Relaxed structures: Fm-3m HoAs(100) on P-4m2 InGaP2(001) [zincblende (100)]

2 cells of HoAs(100) on 2 of InGaP2(001), with [010] along [110]; the film is strained by −2.2% and −2.2% in the plane and +0.8% along its normal. The learned potential PET-MAD placed the film on the substrate, for up to three pairs of terminations. DFT then relaxed up to 6 Å on each side of the interface, with the rest of the substrate held and the rest of the film rigid, and the same atoms of each slab alone.

The interface (8 As, 8 Ga, 8 Ho, 8 In and 16 P atoms), relaxed in r2SCAN+rVV10:
48
Lattice="3.9847 3.9847 0 -3.9847 3.9847 0 0 0 46.08" pbc="T T F"
Ga -1.991 5.976 7.006
P -1.991 3.791 7.092
P 1.992 4.178 7.092
In -0.001 3.982 8.732
In -0.001 7.968 8.73
P -0.002 1.989 10.291
P 0.003 5.975 10.291
Ga -1.992 1.992 11.588
Ga 1.992 1.992 11.588
P -1.992 3.985 12.894
P 1.992 3.985 12.894
In 0 0 14.443
In 0 3.985 14.443
P 0 1.992 15.991
P 0 5.977 15.991
Ga -1.992 1.992 17.297
Ga 1.992 1.992 17.297
P -1.992 3.985 18.604
P 1.992 3.985 18.604
In 0 0 20.152
In 0 3.985 20.152
P 0 1.992 21.7
P 0 5.977 21.7
Ga -1.992 1.992 23.006
Ga 1.992 1.992 23.006
P -1.989 3.981 24.313
P 1.995 3.988 24.313
In -3.981 3.984 25.872
In 0.003 3.984 25.872
P 0.187 1.992 27.438
P -0.178 5.976 27.438
Ga -1.988 1.992 28.087
As -1.988 3.898 30.181
As 1.997 4.067 30.182
Ho 0.082 1.99 30.291
Ho -0.073 5.975 30.292
Ho -1.988 3.957 33.129
Ho 1.997 4.007 33.129
As 0.037 1.99 33.162
As -0.028 5.974 33.162
Ho 0.005 1.99 36.047
As -1.988 3.982 36.016
As 1.996 3.982 36.016
Ho 0.005 5.974 36.047
Ho -1.988 3.985 38.863
Ho 1.997 3.985 38.863
As 0.005 1.992 39.022
As 0.005 5.976 39.022

The strained slab of Fm-3m HoAs(100) alone (8 As and 8 Ho atoms), relaxed in r2SCAN+rVV10:
16
Lattice="3.9847 3.9847 0 -3.9847 3.9847 0 0 0 22.4" pbc="T T F"
As -1.99 3.982 6.8
As 1.995 3.982 6.8
Ho 0.002 1.99 6.974
Ho 0.002 5.975 6.974
Ho -1.989 3.981 9.747
Ho 1.995 3.981 9.747
As 0.003 1.989 9.788
As 0.003 5.973 9.788
As -1.989 3.979 12.644
As 1.996 3.979 12.644
Ho 0.004 1.986 12.675
Ho 0.004 5.971 12.675
Ho -1.989 3.981 15.491
Ho 1.996 3.981 15.491
As 0.005 1.988 15.65
As 0.005 5.973 15.65

The interface (8 As, 8 Ga, 8 Ho, 8 In and 16 P atoms), relaxed in r2SCAN+rVV10:
48
Lattice="3.9847 3.9847 0 -3.9847 3.9847 0 0 0 46.08" pbc="T T F"
In -0.005 0.008 7.033
P -0.003 2.363 7.37
P -0.003 5.621 7.371
Ga 1.988 1.993 8.762
Ga 1.987 5.978 8.761
P -2.006 3.985 10.094
P 2.007 3.985 10.094
In 0 0 11.641
In 0 3.985 11.641
P 0 1.992 13.189
P 0 5.977 13.189
Ga -1.992 1.992 14.495
Ga 1.992 1.992 14.495
P -1.992 3.985 15.802
P 1.992 3.985 15.802
In 0 0 17.35
In 0 3.985 17.35
P 0 1.992 18.898
P 0 5.977 18.898
Ga -1.992 1.992 20.204
Ga 1.992 1.992 20.204
P -1.992 3.985 21.511
P 1.992 3.985 21.511
In 0 0 23.059
In 0 3.985 23.059
P 0 2.011 24.608
P 0 5.958 24.608
Ga -1.993 1.993 25.932
Ga 1.992 1.993 25.932
P -2.344 3.986 27.275
P 2.344 3.986 27.276
In 0 3.983 27.89
As 0 2.071 30.161
Ho -2.079 3.987 30.236
Ho 2.078 3.987 30.235
As 0 5.902 30.16
Ho 0 2.017 33.088
As -2.021 3.987 33.112
As 2.021 3.987 33.112
Ho 0 5.958 33.087
As -0.001 1.995 35.97
Ho -1.992 3.987 36.001
Ho 1.993 3.987 36.001
As -0.001 5.98 35.97
Ho -0.001 1.998 38.816
Ho -0.001 5.982 38.816
As -1.992 3.989 38.975
As 1.993 3.989 38.975
